Relaxed crystal structures

SmPdAs (P63mc), relaxed in r2SCAN:
{"group": "P6_3mc", "cell": {"a": 4.334, "c": 7.672}, "sites": [["Sm", "2a", 0, 0, 0], ["Pd", "2b", "1/3", "2/3", 0.2356], ["As", "2b", "1/3", "2/3", 0.7645]]}

LaPdSb (P63mc), relaxed in PBEsol:
{"group": "P6_3mc", "cell": {"a": 4.59, "c": 8.017}, "sites": [["La", "2a", 0, 0, 0], ["Pd", "2b", "1/3", "2/3", 0.2164], ["Sb", "2b", "1/3", "2/3", 0.7634]]}

LaPdP (P63/mmc), relaxed in r2SCAN:
{"group": "P6_3/mmc", "cell": {"a": 4.278, "c": 7.997}, "sites": [["La", "2a", 0, 0, 0], ["Pd", "2c", "1/3", "2/3", 0.25], ["P", "2d", "1/3", "2/3", 0.75]]}

AcPdP (P63/mmc), relaxed in r2SCAN:
{"group": "P6_3/mmc", "cell": {"a": 4.361, "c": 8.313}, "sites": [["Ac", "2a", 0, 0, 0], ["Pd", "2c", "1/3", "2/3", 0.25], ["P", "2d", "1/3", "2/3", 0.75]]}

AcPdP (P-6m2), relaxed in r2SCAN:
{"group": "P-6m2", "cell": {"a": 4.347, "c": 4.189}, "sites": [["Ac", "1a", 0, 0, 0], ["Pd", "1d", "1/3", "2/3", 0.5], ["P", "1f", "2/3", "1/3", 0.5]]}

AcPdN (P42/mmc), relaxed in r2SCAN:
{"group": "P4_2/mmc", "cell": {"a": 4.036, "c": 7.308}, "sites": [["Ac", "2e", 0, 0, 0.25], ["Pd", "2b", 0.5, 0.5, 0], ["N", "2c", 0, 0.5, 0]]}

AcPdP (I41md), relaxed in r2SCAN:
{"group": "I4_1md", "cell": {"a": 4.273, "c": 15.032}, "sites": [["Ac", "4a", 0, 0, 0], ["Pd", "4a", 0, 0, 0.5848], ["P", "4a", 0, 0, 0.417]]}

AcPdP (Immm), relaxed in r2SCAN:
{"group": "Immm", "cell": {"a": 4.343, "b": 7.505, "c": 8.478}, "sites": [["Ac", "4j", 0.5, 0, 0.2599], ["Pd", "4h", 0, 0.1893, 0.5], ["P", "4g", 0, 0.1578, 0]]}

LaPdBi (P4/nmm), relaxed in r2SCAN:
{"group": "P4/nmm", "origin": 2, "cell": {"a": 4.512, "c": 8.077}, "sites": [["La", "2c", 0.25, 0.25, 0.3462], ["Pd", "2c", 0.25, 0.25, 0.7158], ["Bi", "2a", 0.75, 0.25, 0]]}

AcPdBi (P63/mmc), relaxed in r2SCAN:
{"group": "P6_3/mmc", "cell": {"a": 4.806, "c": 8.634}, "sites": [["Ac", "2a", 0, 0, 0], ["Pd", "2c", "1/3", "2/3", 0.25], ["Bi", "2d", "1/3", "2/3", 0.75]]}
